Relaxed structures: P63/mmc SrAgP(10-14) on P3121 Te(10-10)

1 cell of SrAgP(10-14) on 3 of Te(10-10), with [1-210] along [1-210]; the film is strained by +3.1% and +1.7% in the plane and −1.6% along its normal. The learned potential PET-MAD placed the film on the substrate, for up to three pairs of terminations. DFT then relaxed up to 6 Å on each side of the interface, with the rest of the substrate held and the rest of the film rigid, and the same atoms of each slab alone.

The interface (26 Ag, 26 P, 26 Sr and 54 Te atoms), relaxed in r2SCAN+rVV10:
132
Lattice="4.4666 0 0 0 17.851 0 0 0 60.48" pbc="T T F"
Te 2.749 5.838 7.011
Te 2.749 11.788 7.011
Te 2.749 17.738 7.011
Te 1.069 1.902 7.924
Te 1.069 7.852 7.924
Te 1.069 13.802 7.924
Te 2.817 3.876 9.036
Te 2.817 9.826 9.036
Te 2.817 15.777 9.036
Te 0.573 5.936 10.931
Te 0.573 11.886 10.931
Te 0.573 17.837 10.931
Te 3.282 1.983 11.945
Te 3.282 7.934 11.945
Te 3.282 13.884 11.945
Te 0.592 3.967 12.971
Te 0.592 9.917 12.971
Te 0.592 15.868 12.971
Te 2.826 0 14.787
Te 2.826 5.95 14.787
Te 2.826 11.901 14.787
Te 1.048 1.983 15.813
Te 1.048 7.934 15.813
Te 1.048 13.884 15.813
Te 2.826 3.967 16.839
Te 2.826 9.917 16.839
Te 2.826 15.868 16.839
Te 0.592 0 18.655
Te 0.592 5.95 18.655
Te 0.592 11.901 18.655
Te 3.282 1.983 19.681
Te 3.282 7.934 19.681
Te 3.282 13.884 19.681
Te 0.592 3.967 20.707
Te 0.592 9.917 20.707
Te 0.592 15.868 20.707
Te 2.826 0 22.523
Te 2.826 5.95 22.523
Te 2.826 11.901 22.523
Te 1.048 1.983 23.549
Te 1.048 7.934 23.549
Te 1.048 13.884 23.549
Te 2.777 3.955 24.581
Te 2.826 9.905 24.553
Te 2.778 15.884 24.566
Te 0.803 12.009 26.366
Te 3.021 1.217 26.631
Te 3.429 13.973 27.312
Te 3.701 8.306 27.85
Te 0.758 2.222 28.149
Te 0.572 16.125 28.183
Te 0.616 6.017 28.539
Te 0.766 10.493 28.787
Ag 0.481 13.505 29.754
Te 2.969 3.384 30.151
Sr 2.775 16.062 30.748
Sr 2.761 7.208 30.791
P 2.664 13.019 30.865
Ag 2.723 10.497 31.325
P 2.771 1.433 31.75
Ag 0.537 0.33 32.02
P 0.496 9.281 32.126
Sr 0.598 3.639 32.673
Sr 0.458 12.513 32.784
Ag 0.525 6.974 33.229
P 0.507 15.968 33.327
Ag 2.728 14.701 33.674
P 2.762 5.865 33.86
Sr 2.743 9.224 34.405
Sr 2.761 0.171 34.495
Ag 2.775 3.554 35.041
P 2.753 12.553 35.179
P 0.527 2.474 35.677
Ag 0.527 11.402 35.671
Sr 0.528 5.791 36.268
Sr 0.528 14.717 36.267
Ag 0.528 0.176 36.863
P 0.527 9.109 36.865
Ag 2.761 7.953 37.456
P 2.76 16.876 37.462
Sr 2.761 2.342 38.053
Sr 2.761 11.268 38.052
Ag 2.761 14.578 38.647
P 2.761 5.66 38.65
Ag 0.527 4.504 39.24
P 0.527 13.427 39.246
Sr 0.528 7.818 39.836
Sr 0.528 16.744 39.837
P 0.527 2.21 40.435
Ag 0.528 11.129 40.432
Ag 2.761 1.055 41.025
P 2.76 9.978 41.031
Sr 2.761 4.369 41.621
Sr 2.761 13.295 41.622
Ag 2.761 7.68 42.216
P 2.761 16.612 42.219
P 0.527 6.528 42.815
Ag 0.527 15.457 42.809
Sr 0.528 0.92 43.405
Sr 0.528 9.845 43.406
Ag 0.528 4.23 44.001
P 0.527 13.163 44.004
P 2.76 3.079 44.6
Ag 2.761 12.008 44.594
Sr 2.761 6.396 45.191
Sr 2.761 15.322 45.19
Ag 2.761 0.781 45.785
P 2.761 9.714 45.788
Ag 0.527 8.559 46.378
P 0.527 17.481 46.384
Sr 0.528 2.947 46.976
Sr 0.528 11.873 46.975
P 0.527 6.265 47.573
Ag 0.528 15.183 47.57
P 2.76 14.075 48.108
Ag 2.762 5.156 48.215
Sr 2.76 8.483 48.752
Sr 2.759 17.27 48.766
Ag 2.76 11.812 49.306
P 2.761 2.869 49.445
Ag 0.525 1.723 49.949
P 0.524 10.642 49.897
Sr 0.523 13.881 50.519
Sr 0.528 5.257 50.63
Ag 0.527 8.329 51.239
P 0.524 17.225 51.202
P 2.76 7.227 51.52
Ag 2.75 15.881 51.942
Sr 2.758 1.202 52.068
Sr 2.757 10.467 52.142
P 2.759 13.475 52.687
Ag 0.526 13.244 53.516

The strained slab of P63/mmc SrAgP(10-14) alone (26 Ag, 26 P and 26 Sr atoms), relaxed in r2SCAN+rVV10:
78
Lattice="4.4666 0 0 0 17.851 0 0 0 38.4" pbc="T T F"
Ag 0.526 13.238 7.29
P 2.759 13.055 8.103
Sr 2.76 16.039 8.649
Sr 2.759 7.501 8.714
Ag 2.75 10.668 8.87
P 2.761 1.45 9.292
Ag 0.528 0.321 9.602
P 0.525 9.284 9.587
Sr 0.528 3.39 10.211
Sr 0.524 12.65 10.3
Ag 0.526 6.96 10.87
P 0.527 15.887 10.904
P 2.76 5.796 11.28
Ag 2.76 14.718 11.483
Sr 2.761 0.193 12.07
Sr 2.761 9.27 12.052
Ag 2.762 3.528 12.592
P 2.761 12.459 12.697
P 0.528 2.424 13.256
Ag 0.528 11.352 13.25
Sr 0.529 5.741 13.848
Sr 0.529 14.666 13.847
Ag 0.529 0.126 14.442
P 0.528 9.058 14.445
Ag 2.762 7.903 15.035
P 2.761 16.825 15.041
Sr 2.763 2.292 15.632
Sr 2.763 11.217 15.631
P 2.762 5.609 16.229
Ag 2.762 14.527 16.226
Ag 0.528 4.454 16.819
P 0.528 13.376 16.825
Sr 0.529 7.768 17.416
Sr 0.529 16.693 17.417
P 0.528 2.16 18.014
Ag 0.529 11.078 18.011
Ag 2.762 1.004 18.604
P 2.761 9.927 18.61
Sr 2.763 4.319 19.2
Sr 2.763 13.244 19.201
Ag 2.762 7.629 19.795
P 2.762 16.562 19.798
P 0.528 6.478 20.394
Ag 0.528 15.406 20.388
Sr 0.529 0.869 20.985
Sr 0.529 9.795 20.986
Ag 0.529 4.18 21.58
P 0.528 13.113 21.583
P 2.761 3.029 22.179
Ag 2.762 11.957 22.173
Sr 2.763 6.346 22.77
Sr 2.763 15.271 22.769
Ag 2.762 0.731 23.364
P 2.762 9.663 23.367
Ag 0.528 8.508 23.957
P 0.528 17.43 23.963
Sr 0.529 2.897 24.555
Sr 0.529 11.822 24.554
Ag 0.529 15.133 25.149
P 0.528 6.214 25.152
P 2.761 14.025 25.687
Ag 2.763 5.106 25.795
Sr 2.761 8.432 26.332
Sr 2.76 17.22 26.345
Ag 2.761 11.762 26.885
P 2.762 2.819 27.024
Ag 0.526 1.673 27.529
P 0.525 10.591 27.476
Sr 0.524 13.83 28.098
Sr 0.529 5.206 28.209
Ag 0.528 8.279 28.819
P 0.525 17.174 28.781
P 2.761 7.177 29.099
Ag 2.751 15.831 29.521
Sr 2.759 1.151 29.647
Sr 2.758 10.417 29.721
P 2.76 13.425 30.266
Ag 0.527 13.194 31.096
